Relaxed structures from a DFT study of an adlayer of PF3 on Ru(0001)

They can include metastable forms and reference structures, such as a clean host or a free molecule. Learned potentials proposed many of the starting structures, and made any amorphous part.

A slab (F12P4Ru64), relaxed in rev-vdW-DF2 with the first 32 atoms held:
80
Lattice="10.8425 0 0 -5.4212 9.3898 0 0 0 22.5" pbc="T T F"
Ru 0 1.565 6
Ru 2.711 1.565 6
Ru 5.421 1.565 6
Ru 8.132 1.565 6
Ru -1.355 3.912 6
Ru 1.355 3.912 6
Ru 4.066 3.912 6
Ru 6.777 3.912 6
Ru -2.711 6.26 6
Ru 0 6.26 6
Ru 2.711 6.26 6
Ru 5.421 6.26 6
Ru -4.066 8.607 6
Ru -1.355 8.607 6
Ru 1.355 8.607 6
Ru 4.066 8.607 6
Ru 1.355 0.783 8.138
Ru 4.066 0.783 8.138
Ru 6.777 0.783 8.138
Ru 9.487 0.783 8.138
Ru 0 3.13 8.138
Ru 2.711 3.13 8.138
Ru 5.421 3.13 8.138
Ru 8.132 3.13 8.138
Ru -1.355 5.477 8.138
Ru 1.355 5.477 8.138
Ru 4.066 5.477 8.138
Ru 6.777 5.477 8.138
Ru -2.711 7.825 8.138
Ru 0 7.825 8.138
Ru 2.711 7.825 8.138
Ru 5.421 7.825 8.138
Ru 0.012 1.558 10.276
Ru 2.72 1.555 10.268
Ru 5.411 1.571 10.252
Ru 8.145 1.562 10.268
Ru -1.346 3.902 10.268
Ru 1.345 3.918 10.252
Ru 4.08 3.909 10.268
Ru 6.789 3.905 10.276
Ru 5.431 6.25 10.268
Ru -2.72 6.266 10.252
Ru 0.014 6.257 10.268
Ru 2.723 6.253 10.276
Ru -4.052 8.604 10.268
Ru -1.343 8.6 10.276
Ru 1.365 8.597 10.268
Ru 4.056 8.613 10.252
Ru 1.357 0.782 12.325
Ru 4.057 0.757 12.325
Ru 9.505 0.803 12.325
Ru -0.009 3.105 12.325
Ru 8.134 3.129 12.325
Ru 5.439 3.151 12.325
Ru 1.373 5.498 12.325
Ru 4.067 5.476 12.325
Ru 6.768 5.452 12.325
Ru -2.693 7.845 12.325
Ru 0.002 7.824 12.325
Ru 2.702 7.8 12.325
Ru 6.773 0.785 12.435
Ru 2.707 3.132 12.435
Ru -1.359 5.48 12.435
Ru 5.417 7.827 12.435
P 6.773 0.786 14.641
P 2.705 3.13 14.641
P -1.358 5.484 14.641
P 5.415 7.825 14.641
F 5.595 1.481 15.436
F 7.961 1.469 15.428
F 2.702 1.759 15.427
F 1.516 3.807 15.436
F 3.883 3.827 15.43
F -1.378 4.115 15.43
F -2.535 6.179 15.436
F -0.169 6.167 15.426
F 5.423 6.454 15.426
F -4.255 8.531 15.43
F 4.221 8.492 15.436
F 1.331 8.807 15.429

A slab (F12P4Ru64), relaxed in rev-vdW-DF2 with the first 32 atoms held:
80
Lattice="10.8425 0 0 -5.4212 9.3898 0 0 0 22.5" pbc="T T F"
Ru 0 1.565 6
Ru 2.711 1.565 6
Ru 5.421 1.565 6
Ru 8.132 1.565 6
Ru -1.355 3.912 6
Ru 1.355 3.912 6
Ru 4.066 3.912 6
Ru 6.777 3.912 6
Ru -2.711 6.26 6
Ru 0 6.26 6
Ru 2.711 6.26 6
Ru 5.421 6.26 6
Ru -4.066 8.607 6
Ru -1.355 8.607 6
Ru 1.355 8.607 6
Ru 4.066 8.607 6
Ru 1.355 0.783 8.138
Ru 4.066 0.783 8.138
Ru 6.777 0.783 8.138
Ru 9.487 0.783 8.138
Ru 0 3.13 8.138
Ru 2.711 3.13 8.138
Ru 5.421 3.13 8.138
Ru 8.132 3.13 8.138
Ru -1.355 5.477 8.138
Ru 1.355 5.477 8.138
Ru 4.066 5.477 8.138
Ru 6.777 5.477 8.138
Ru -2.711 7.825 8.138
Ru 0 7.825 8.138
Ru 2.711 7.825 8.138
Ru 5.421 7.825 8.138
Ru 0.014 1.564 10.267
Ru 2.709 1.566 10.265
Ru 5.435 1.564 10.269
Ru 8.13 1.566 10.266
Ru -1.347 3.908 10.258
Ru 1.363 3.901 10.267
Ru 4.072 3.908 10.258
Ru 6.784 3.901 10.268
Ru -2.697 6.259 10.268
Ru -0.002 6.261 10.266
Ru 2.725 6.258 10.269
Ru 5.42 6.261 10.265
Ru -4.059 8.604 10.258
Ru -1.348 8.595 10.268
Ru 1.363 8.603 10.261
Ru 4.074 8.595 10.269
Ru 1.358 0.773 12.324
Ru 6.779 0.774 12.326
Ru -0.001 3.131 12.322
Ru 2.72 3.133 12.323
Ru 5.424 3.128 12.324
Ru 8.137 3.13 12.325
Ru -1.353 5.473 12.324
Ru 4.068 5.473 12.325
Ru -2.708 7.823 12.324
Ru 0.008 7.827 12.326
Ru 2.711 7.825 12.325
Ru 5.426 7.825 12.325
Ru 4.066 0.782 12.429
Ru 9.489 0.782 12.429
Ru 1.356 5.476 12.429
Ru 6.777 5.476 12.433
P 4.053 0.786 14.637
P 9.485 0.786 14.637
P 1.344 5.471 14.637
P 6.769 5.476 14.64
F -0.177 1.477 15.427
F 2.862 1.469 15.419
F 5.235 1.476 15.43
F 8.293 1.466 15.424
F 1.353 4.1 15.422
F 5.577 4.794 15.425
F 7.952 4.786 15.434
F 0.146 6.143 15.421
F 2.521 6.168 15.433
F 6.771 6.847 15.431
F -1.37 8.805 15.426
F 4.067 8.804 15.426

A slab (F15P5Ru64), relaxed in rev-vdW-DF2 with the first 32 atoms held:
84
Lattice="10.8425 0 0 -5.4212 9.3898 0 0 0 22.5" pbc="T T F"
Ru 0 1.565 6
Ru 2.711 1.565 6
Ru 5.421 1.565 6
Ru 8.132 1.565 6
Ru -1.355 3.912 6
Ru 1.355 3.912 6
Ru 4.066 3.912 6
Ru 6.777 3.912 6
Ru -2.711 6.26 6
Ru 0 6.26 6
Ru 2.711 6.26 6
Ru 5.421 6.26 6
Ru -4.066 8.607 6
Ru -1.355 8.607 6
Ru 1.355 8.607 6
Ru 4.066 8.607 6
Ru 1.355 0.783 8.138
Ru 4.066 0.783 8.138
Ru 6.777 0.783 8.138
Ru 9.487 0.783 8.138
Ru 0 3.13 8.138
Ru 2.711 3.13 8.138
Ru 5.421 3.13 8.138
Ru 8.132 3.13 8.138
Ru -1.355 5.477 8.138
Ru 1.355 5.477 8.138
Ru 4.066 5.477 8.138
Ru 6.777 5.477 8.138
Ru -2.711 7.825 8.138
Ru 0 7.825 8.138
Ru 2.711 7.825 8.138
Ru 5.421 7.825 8.138
Ru 0.001 1.554 10.274
Ru 2.715 1.554 10.266
Ru 5.44 1.567 10.26
Ru 8.142 1.556 10.264
Ru -1.334 3.923 10.254
Ru 1.367 3.905 10.262
Ru 4.062 3.91 10.266
Ru 6.785 3.915 10.271
Ru -2.704 6.245 10.263
Ru 0 6.264 10.269
Ru 2.728 6.266 10.251
Ru 5.44 6.256 10.268
Ru -4.052 8.614 10.254
Ru -1.344 8.609 10.27
Ru 1.352 8.599 10.285
Ru 4.073 8.607 10.274
Ru 1.359 0.803 12.325
Ru 6.793 0.765 12.321
Ru 9.502 0.798 12.314
Ru 0.014 3.105 12.31
Ru 2.709 3.125 12.303
Ru 5.436 3.181 12.312
Ru -1.337 5.466 12.32
Ru 4.09 5.46 12.311
Ru 6.765 5.47 12.323
Ru 0.032 7.826 12.328
Ru 2.681 7.841 12.321
Ru 8.15 3.131 12.44
Ru -2.691 7.8 12.44
Ru 5.399 7.836 12.446
Ru 4.101 0.832 12.47
Ru 1.369 5.468 12.45
P 4.303 1.455 14.588
P 8.264 2.926 14.639
P 1.617 5.072 14.614
P -2.308 7.45 14.586
P 4.857 8.031 14.582
F 4.575 2.988 14.957
F 3.314 8.054 15.009
F 1.449 3.589 15.161
F -2.427 5.996 15.212
F -0.878 7.787 15.187
F 8.211 1.483 15.288
F 3.013 5.349 15.31
F -1.304 3.432 15.424
F 5.276 9.304 15.417
F 5.462 0.876 15.492
F 3.117 1.264 15.608
F 7.176 3.592 15.565
F 5.304 6.927 15.616
F 0.72 5.772 15.701
F -3.136 8.172 15.716

A slab (F15P5Ru64), relaxed in rev-vdW-DF2 with the first 32 atoms held:
84
Lattice="10.8425 0 0 -5.4212 9.3898 0 0 0 22.5" pbc="T T F"
Ru 0 1.565 6
Ru 2.711 1.565 6
Ru 5.421 1.565 6
Ru 8.132 1.565 6
Ru -1.355 3.912 6
Ru 1.355 3.912 6
Ru 4.066 3.912 6
Ru 6.777 3.912 6
Ru -2.711 6.26 6
Ru 0 6.26 6
Ru 2.711 6.26 6
Ru 5.421 6.26 6
Ru -4.066 8.607 6
Ru -1.355 8.607 6
Ru 1.355 8.607 6
Ru 4.066 8.607 6
Ru 1.355 0.783 8.138
Ru 4.066 0.783 8.138
Ru 6.777 0.783 8.138
Ru 9.487 0.783 8.138
Ru 0 3.13 8.138
Ru 2.711 3.13 8.138
Ru 5.421 3.13 8.138
Ru 8.132 3.13 8.138
Ru -1.355 5.477 8.138
Ru 1.355 5.477 8.138
Ru 4.066 5.477 8.138
Ru 6.777 5.477 8.138
Ru -2.711 7.825 8.138
Ru 0 7.825 8.138
Ru 2.711 7.825 8.138
Ru 5.421 7.825 8.138
Ru 2.707 1.546 10.262
Ru 0.009 1.574 10.274
Ru 5.427 1.569 10.267
Ru 8.133 1.562 10.253
Ru -1.337 3.905 10.271
Ru 1.356 3.9 10.273
Ru 4.068 3.91 10.258
Ru 6.776 3.907 10.271
Ru -2.705 6.24 10.258
Ru 2.718 6.247 10.255
Ru -0.013 6.259 10.262
Ru 5.432 6.263 10.282
Ru -4.076 8.611 10.259
Ru -1.346 8.605 10.262
Ru 1.365 8.597 10.268
Ru 4.067 8.595 10.273
Ru 1.346 0.788 12.326
Ru 4.093 0.768 12.307
Ru 6.75 0.764 12.316
Ru -0.005 3.115 12.343
Ru 5.428 3.123 12.304
Ru -1.358 5.477 12.321
Ru 4.08 5.487 12.316
Ru 6.755 5.492 12.317
Ru 2.697 7.801 12.314
Ru 5.416 7.794 12.318
Ru 0.01 7.853 12.311
Ru 9.487 0.746 12.437
Ru 1.327 5.488 12.437
Ru -2.714 7.827 12.445
Ru 2.732 3.099 12.456
Ru 8.116 3.149 12.457
P 9.356 0.239 14.588
P 3.293 2.943 14.597
P 7.814 3.631 14.594
P 1.144 5.844 14.612
P -2.69 8.174 14.626
F 6.718 4.719 15.007
F 4.575 2.116 15.054
F 4.582 8.29 15.146
F -0.022 6.741 15.198
F 7.944 0.029 15.272
F -1.453 8.894 15.298
F -3.788 9.11 15.279
F -1.839 4.225 15.446
F 3.686 4.253 15.399
F 2.312 6.555 15.401
F 7.347 2.549 15.641
F 0.924 4.632 15.599
F 9.969 1.222 15.662
F 2.303 2.326 15.653
F -2.819 6.989 15.655

A slab (F15P5Ru64), relaxed in rev-vdW-DF2 with the first 32 atoms held:
84
Lattice="10.8425 0 0 -5.4212 9.3898 0 0 0 22.5" pbc="T T F"
Ru 0 1.565 6
Ru 2.711 1.565 6
Ru 5.421 1.565 6
Ru 8.132 1.565 6
Ru -1.355 3.912 6
Ru 1.355 3.912 6
Ru 4.066 3.912 6
Ru 6.777 3.912 6
Ru -2.711 6.26 6
Ru 0 6.26 6
Ru 2.711 6.26 6
Ru 5.421 6.26 6
Ru -4.066 8.607 6
Ru -1.355 8.607 6
Ru 1.355 8.607 6
Ru 4.066 8.607 6
Ru 1.355 0.783 8.138
Ru 4.066 0.783 8.138
Ru 6.777 0.783 8.138
Ru 9.487 0.783 8.138
Ru 0 3.13 8.138
Ru 2.711 3.13 8.138
Ru 5.421 3.13 8.138
Ru 8.132 3.13 8.138
Ru -1.355 5.477 8.138
Ru 1.355 5.477 8.138
Ru 4.066 5.477 8.138
Ru 6.777 5.477 8.138
Ru -2.711 7.825 8.138
Ru 0 7.825 8.138
Ru 2.711 7.825 8.138
Ru 5.421 7.825 8.138
Ru 0.013 1.559 10.273
Ru 2.706 1.566 10.265
Ru 5.435 1.566 10.266
Ru 8.149 1.57 10.258
Ru -1.35 3.915 10.265
Ru 1.381 3.912 10.254
Ru 4.074 3.899 10.265
Ru 6.775 3.9 10.285
Ru -2.699 6.257 10.273
Ru 0.001 6.254 10.273
Ru 2.718 6.264 10.264
Ru 5.442 6.262 10.251
Ru -4.051 8.615 10.271
Ru -1.337 8.605 10.253
Ru 1.361 8.605 10.267
Ru 4.067 8.595 10.268
Ru 1.348 0.779 12.324
Ru 9.527 0.758 12.312
Ru 2.708 3.148 12.323
Ru 5.44 3.15 12.327
Ru 8.125 3.151 12.319
Ru 6.781 5.436 12.318
Ru -1.33 5.481 12.312
Ru 1.354 5.496 12.312
Ru 0.025 7.805 12.322
Ru 2.71 7.816 12.309
Ru 5.431 7.854 12.315
Ru 4.061 0.807 12.42
Ru 0.008 3.138 12.447
Ru 4.079 5.492 12.45
Ru 6.824 0.785 12.463
Ru -2.706 7.79 12.456
P 7.396 0.544 14.585
P 3.857 1.21 14.577
P -0.286 3.354 14.63
P 4.05 5.895 14.624
P -2.76 7.188 14.583
F 8.945 0.514 14.986
F 7.308 5.851 14.994
F 4.632 7.287 15.143
F 2.432 1.368 15.24
F 4.488 2.516 15.204
F -1.762 3.615 15.17
F 0.416 4.527 15.417
F 2.681 5.958 15.406
F -1.431 6.865 15.377
F 1.573 8.632 15.387
F 4.439 0.2 15.648
F 0.062 2.204 15.645
F 6.981 1.603 15.678
F 4.823 4.998 15.66
F -3.438 8.102 15.675

A slab (F18P6Ru64), relaxed in rev-vdW-DF2 with the first 32 atoms held:
88
Lattice="10.8425 0 0 -5.4212 9.3898 0 0 0 22.5" pbc="T T F"
Ru 0 1.565 6
Ru 2.711 1.565 6
Ru 5.421 1.565 6
Ru 8.132 1.565 6
Ru -1.355 3.912 6
Ru 1.355 3.912 6
Ru 4.066 3.912 6
Ru 6.777 3.912 6
Ru -2.711 6.26 6
Ru 0 6.26 6
Ru 2.711 6.26 6
Ru 5.421 6.26 6
Ru -4.066 8.607 6
Ru -1.355 8.607 6
Ru 1.355 8.607 6
Ru 4.066 8.607 6
Ru 1.355 0.783 8.138
Ru 4.066 0.783 8.138
Ru 6.777 0.783 8.138
Ru 9.487 0.783 8.138
Ru 0 3.13 8.138
Ru 2.711 3.13 8.138
Ru 5.421 3.13 8.138
Ru 8.132 3.13 8.138
Ru -1.355 5.477 8.138
Ru 1.355 5.477 8.138
Ru 4.066 5.477 8.138
Ru 6.777 5.477 8.138
Ru -2.711 7.825 8.138
Ru 0 7.825 8.138
Ru 2.711 7.825 8.138
Ru 5.421 7.825 8.138
Ru 2.704 1.555 10.247
Ru 8.149 1.552 10.249
Ru 5.432 6.269 10.248
Ru 0.001 1.564 10.262
Ru 5.436 1.573 10.265
Ru -1.34 3.916 10.263
Ru 1.37 3.916 10.276
Ru 4.079 3.895 10.265
Ru 6.769 3.908 10.267
Ru -2.703 6.245 10.274
Ru 0.006 6.256 10.297
Ru 2.706 6.261 10.264
Ru -4.053 8.61 10.264
Ru -1.348 8.591 10.264
Ru 1.352 8.605 10.275
Ru 4.074 8.593 10.262
Ru 1.35 0.755 12.301
Ru 6.777 0.815 12.302
Ru 9.519 0.787 12.303
Ru 2.744 3.107 12.303
Ru 5.423 3.128 12.316
Ru -1.318 5.49 12.334
Ru 1.332 5.5 12.335
Ru 6.749 5.452 12.302
Ru -0.004 7.785 12.331
Ru 5.407 7.841 12.303
Ru 4.082 0.787 12.425
Ru 8.125 3.132 12.422
Ru 4.07 5.463 12.421
Ru 0.04 3.125 12.475
Ru -2.731 7.791 12.478
Ru 2.701 7.859 12.475
P 4.238 0.607 14.621
P 0.731 2.823 14.553
P 8.196 3.366 14.618
P 3.827 5.416 14.617
P -3.341 7.346 14.556
P 2.608 8.608 14.552
F 7.2 0.576 14.823
F 2.321 2.862 14.827
F 6.739 5.948 14.819
F -1.933 4.659 15.192
F 2.349 5.388 15.188
F -0.422 8.731 15.196
F 0.501 1.454 15.296
F -4.414 8.226 15.3
F 3.908 9.098 15.293
F 4.969 1.7 15.478
F 6.882 3.454 15.473
F 4.406 4.236 15.475
F 2.986 0.487 15.576
F 8.923 2.343 15.576
F 4.348 6.558 15.575
F 0.383 3.764 15.764
F -2.356 7.171 15.769
F 1.967 7.838 15.765

A slab (F18P6Ru64), relaxed in rev-vdW-DF2 with the first 32 atoms held:
88
Lattice="10.8425 0 0 -5.4212 9.3898 0 0 0 22.5" pbc="T T F"
Ru 0 1.565 6
Ru 2.711 1.565 6
Ru 5.421 1.565 6
Ru 8.132 1.565 6
Ru -1.355 3.912 6
Ru 1.355 3.912 6
Ru 4.066 3.912 6
Ru 6.777 3.912 6
Ru -2.711 6.26 6
Ru 0 6.26 6
Ru 2.711 6.26 6
Ru 5.421 6.26 6
Ru -4.066 8.607 6
Ru -1.355 8.607 6
Ru 1.355 8.607 6
Ru 4.066 8.607 6
Ru 1.355 0.783 8.138
Ru 4.066 0.783 8.138
Ru 6.777 0.783 8.138
Ru 9.487 0.783 8.138
Ru 0 3.13 8.138
Ru 2.711 3.13 8.138
Ru 5.421 3.13 8.138
Ru 8.132 3.13 8.138
Ru -1.355 5.477 8.138
Ru 1.355 5.477 8.138
Ru 4.066 5.477 8.138
Ru 6.777 5.477 8.138
Ru -2.711 7.825 8.138
Ru 0 7.825 8.138
Ru 2.711 7.825 8.138
Ru 5.421 7.825 8.138
Ru 8.145 1.548 10.262
Ru 0.005 1.564 10.273
Ru 2.714 1.563 10.251
Ru 5.443 1.568 10.261
Ru -1.336 3.92 10.261
Ru 1.372 3.905 10.269
Ru 4.072 3.895 10.272
Ru 6.782 3.901 10.271
Ru -2.691 6.243 10.269
Ru -0.009 6.258 10.27
Ru 2.724 6.258 10.255
Ru 5.424 6.269 10.258
Ru -4.046 8.603 10.255
Ru -1.345 8.598 10.271
Ru 1.356 8.599 10.267
Ru 4.077 8.598 10.272
Ru 1.385 0.753 12.295
Ru 6.793 0.779 12.312
Ru 9.496 0.793 12.307
Ru 2.755 3.14 12.317
Ru 5.405 3.144 12.316
Ru -1.351 5.466 12.332
Ru 4.081 5.457 12.307
Ru 6.747 5.458 12.298
Ru 0.001 7.834 12.317
Ru 5.439 7.809 12.291
Ru 4.091 0.795 12.448
Ru 8.127 3.125 12.444
Ru 1.356 5.495 12.417
Ru 0.031 3.101 12.451
Ru -2.723 7.778 12.466
Ru 2.762 7.852 12.48
P 0.645 2.612 14.521
P 0.931 5.988 14.532
P 4.352 0.956 14.635
P 7.749 3.148 14.625
P -3.234 7.264 14.569
P 3.438 8.205 14.563
F 1.316 1.169 14.772
F 6.674 5.962 14.777
F 9.841 0.047 14.852
F 0.313 7.425 14.885
F 6.266 3.423 15.119
F 5.792 0.706 15.232
F 1.783 3.406 15.283
F 4.295 7.115 15.32
F 4.039 2.298 15.396
F -0.156 5.189 15.353
F 8.01 1.872 15.503
F -4.09 8.175 15.522
F 8.43 4.172 15.599
F -2.164 6.841 15.638
F 3.609 0.025 15.671
F 2.016 5.961 15.677
F -0.324 2.511 15.757
F 2.477 8.551 15.76

A slab (F18P6Ru64), relaxed in rev-vdW-DF2 with the first 32 atoms held:
88
Lattice="10.8425 0 0 -5.4212 9.3898 0 0 0 22.5" pbc="T T F"
Ru 0 1.565 6
Ru 2.711 1.565 6
Ru 5.421 1.565 6
Ru 8.132 1.565 6
Ru -1.355 3.912 6
Ru 1.355 3.912 6
Ru 4.066 3.912 6
Ru 6.777 3.912 6
Ru -2.711 6.26 6
Ru 0 6.26 6
Ru 2.711 6.26 6
Ru 5.421 6.26 6
Ru -4.066 8.607 6
Ru -1.355 8.607 6
Ru 1.355 8.607 6
Ru 4.066 8.607 6
Ru 1.355 0.783 8.138
Ru 4.066 0.783 8.138
Ru 6.777 0.783 8.138
Ru 9.487 0.783 8.138
Ru 0 3.13 8.138
Ru 2.711 3.13 8.138
Ru 5.421 3.13 8.138
Ru 8.132 3.13 8.138
Ru -1.355 5.477 8.138
Ru 1.355 5.477 8.138
Ru 4.066 5.477 8.138
Ru 6.777 5.477 8.138
Ru -2.711 7.825 8.138
Ru 0 7.825 8.138
Ru 2.711 7.825 8.138
Ru 5.421 7.825 8.138
Ru 5.443 6.26 10.244
Ru 0.011 1.569 10.271
Ru 2.707 1.557 10.254
Ru 5.448 1.571 10.27
Ru 8.146 1.565 10.266
Ru -1.343 3.913 10.272
Ru 1.375 3.915 10.265
Ru 4.085 3.9 10.266
Ru 6.774 3.901 10.279
Ru -2.697 6.252 10.27
Ru 0 6.251 10.29
Ru 2.716 6.262 10.254
Ru -4.051 8.619 10.26
Ru -1.339 8.598 10.253
Ru 1.357 8.61 10.271
Ru 4.067 8.594 10.257
Ru 1.356 0.771 12.307
Ru 9.544 0.765 12.306
Ru 2.748 3.125 12.3
Ru 5.438 3.147 12.33
Ru -1.32 5.511 12.332
Ru 1.352 5.516 12.313
Ru 6.756 5.464 12.304
Ru 0.005 7.794 12.322
Ru 2.725 7.812 12.296
Ru 5.412 7.838 12.288
Ru 4.077 0.798 12.411
Ru 4.075 5.489 12.438
Ru 6.822 0.755 12.475
Ru 0.057 3.147 12.476
Ru 8.141 3.164 12.458
Ru -2.726 7.818 12.464
P 7.576 0.265 14.513
P 4.206 0.894 14.614
P 0.733 3.076 14.575
P 8.208 3.67 14.604
P 3.8 5.752 14.622
P -3.378 7.588 14.567
F 9.155 0.34 14.811
F 2.326 3.177 14.828
F -1.937 5.05 15.004
F 6.67 6.272 14.992
F 2.325 5.744 15.194
F 1.914 8.234 15.157
F -4.42 8.592 15.2
F 4.851 2.158 15.293
F 4.253 7.074 15.352
F -0.438 9.163 15.412
F 2.934 0.841 15.543
F 0.511 1.807 15.472
F 6.9 3.821 15.456
F 8.986 2.825 15.688
F 0.38 4.155 15.663
F 4.412 4.749 15.665
F 7.17 1.075 15.805
F -2.381 7.533 15.785

A slab (F18P6Ru64), relaxed in rev-vdW-DF2 with the first 32 atoms held:
88
Lattice="10.8425 0 0 -5.4212 9.3898 0 0 0 22.5" pbc="T T F"
Ru 0 1.565 6
Ru 2.711 1.565 6
Ru 5.421 1.565 6
Ru 8.132 1.565 6
Ru -1.355 3.912 6
Ru 1.355 3.912 6
Ru 4.066 3.912 6
Ru 6.777 3.912 6
Ru -2.711 6.26 6
Ru 0 6.26 6
Ru 2.711 6.26 6
Ru 5.421 6.26 6
Ru -4.066 8.607 6
Ru -1.355 8.607 6
Ru 1.355 8.607 6
Ru 4.066 8.607 6
Ru 1.355 0.783 8.138
Ru 4.066 0.783 8.138
Ru 6.777 0.783 8.138
Ru 9.487 0.783 8.138
Ru 0 3.13 8.138
Ru 2.711 3.13 8.138
Ru 5.421 3.13 8.138
Ru 8.132 3.13 8.138
Ru -1.355 5.477 8.138
Ru 1.355 5.477 8.138
Ru 4.066 5.477 8.138
Ru 6.777 5.477 8.138
Ru -2.711 7.825 8.138
Ru 0 7.825 8.138
Ru 2.711 7.825 8.138
Ru 5.421 7.825 8.138
Ru -2.702 6.242 10.249
Ru -0.003 1.573 10.271
Ru 2.714 1.554 10.271
Ru 5.421 1.567 10.287
Ru 8.137 1.556 10.252
Ru -1.332 3.912 10.259
Ru 1.363 3.914 10.274
Ru 4.064 3.905 10.265
Ru 6.771 3.909 10.263
Ru 2.713 6.242 10.255
Ru -0.005 6.256 10.266
Ru 5.436 6.256 10.268
Ru -4.069 8.614 10.263
Ru -1.357 8.618 10.262
Ru 1.379 8.607 10.268
Ru 4.065 8.594 10.271
Ru 1.336 0.769 12.312
Ru 4.085 0.789 12.322
Ru 6.759 0.775 12.311
Ru -0.012 3.13 12.324
Ru 5.435 3.094 12.317
Ru -1.377 5.478 12.313
Ru 6.81 5.485 12.303
Ru 2.704 7.805 12.306
Ru 5.433 7.82 12.303
Ru -0.005 7.874 12.29
Ru 8.143 3.143 12.416
Ru 4.108 5.478 12.437
Ru -2.723 7.824 12.442
Ru 9.474 0.719 12.482
Ru 2.69 3.091 12.479
Ru 1.318 5.514 12.457
P 4.842 5.152 14.507
P 0.882 6.223 14.52
P 2.365 2.729 14.636
P 8.422 3.309 14.6
P -2.717 8.107 14.639
P 3.782 9.38 14.574
F 0.207 7.703 14.669
F 5.526 3.717 14.799
F 1.386 1.549 15.043
F 4.234 7.914 15.003
F -0.959 3.111 15.173
F 5.995 6.018 15.155
F -1.805 9.276 15.202
F 2.311 9.264 15.161
F 8.113 4.635 15.376
F -4.037 8.48 15.411
F -0.152 5.53 15.477
F 3.537 2.352 15.617
F 7.666 2.366 15.615
F 1.696 3.785 15.601
F 1.969 6.524 15.611
F -2.239 7.028 15.67
F 9.852 0.67 15.838
F 3.969 5.117 15.815

A slab (F21P7Ru64), relaxed in rev-vdW-DF2 with the first 32 atoms held:
92
Lattice="10.8425 0 0 -5.4212 9.3898 0 0 0 22.5" pbc="T T F"
Ru 0 1.565 6
Ru 2.711 1.565 6
Ru 5.421 1.565 6
Ru 8.132 1.565 6
Ru -1.355 3.912 6
Ru 1.355 3.912 6
Ru 4.066 3.912 6
Ru 6.777 3.912 6
Ru -2.711 6.26 6
Ru 0 6.26 6
Ru 2.711 6.26 6
Ru 5.421 6.26 6
Ru -4.066 8.607 6
Ru -1.355 8.607 6
Ru 1.355 8.607 6
Ru 4.066 8.607 6
Ru 1.355 0.783 8.138
Ru 4.066 0.783 8.138
Ru 6.777 0.783 8.138
Ru 9.487 0.783 8.138
Ru 0 3.13 8.138
Ru 2.711 3.13 8.138
Ru 5.421 3.13 8.138
Ru 8.132 3.13 8.138
Ru -1.355 5.477 8.138
Ru 1.355 5.477 8.138
Ru 4.066 5.477 8.138
Ru 6.777 5.477 8.138
Ru -2.711 7.825 8.138
Ru 0 7.825 8.138
Ru 2.711 7.825 8.138
Ru 5.421 7.825 8.138
Ru 0.005 1.564 10.252
Ru 2.711 1.555 10.272
Ru 5.435 1.553 10.274
Ru 8.142 1.564 10.254
Ru -1.35 3.904 10.252
Ru 1.377 3.913 10.266
Ru 4.075 3.903 10.259
Ru 6.774 3.919 10.266
Ru -2.697 6.255 10.272
Ru -0.003 6.254 10.274
Ru 2.711 6.255 10.261
Ru 5.431 6.262 10.258
Ru -4.055 8.615 10.275
Ru -1.351 8.604 10.279
Ru 1.362 8.611 10.271
Ru 4.067 8.589 10.265
Ru 1.37 0.783 12.305
Ru 6.775 0.769 12.308
Ru 2.736 3.135 12.306
Ru 5.419 3.146 12.298
Ru -1.358 5.483 12.307
Ru 1.376 5.476 12.3
Ru 6.761 5.49 12.303
Ru 2.708 7.796 12.304
Ru 5.414 7.811 12.3
Ru 9.487 0.755 12.403
Ru 0.026 3.136 12.404
Ru 8.117 3.143 12.403
Ru 4.082 0.81 12.479
Ru 4.07 5.475 12.528
Ru -2.739 7.819 12.481
Ru 0.021 7.799 12.476
P 8.968 0.332 14.503
P 0.655 2.908 14.505
P 7.997 3.811 14.501
P 4.485 1.265 14.614
P 0.208 7.222 14.611
P -3.338 7.95 14.614
F 5.641 2.347 14.818
P 4.067 5.479 14.784
F 0.564 5.68 14.818
F -4.851 8.412 14.823
F 7.487 0.672 14.95
F -1.809 4.922 14.948
F 1.095 1.457 14.958
F 1.964 3.636 14.994
F 6.714 4.578 14.999
F 3.523 8.225 14.996
F 4.318 4.177 15.615
F 2.811 5.913 15.611
F 5.068 6.351 15.613
F -3.381 6.782 15.649
F 1.241 7.769 15.646
F 5.104 0.259 15.657
F 3.496 1.888 15.65
F -0.974 7.192 15.653
F -2.771 8.989 15.655
F 9.653 0.866 15.815
F 8.119 2.947 15.811
F -0.15 3.243 15.815
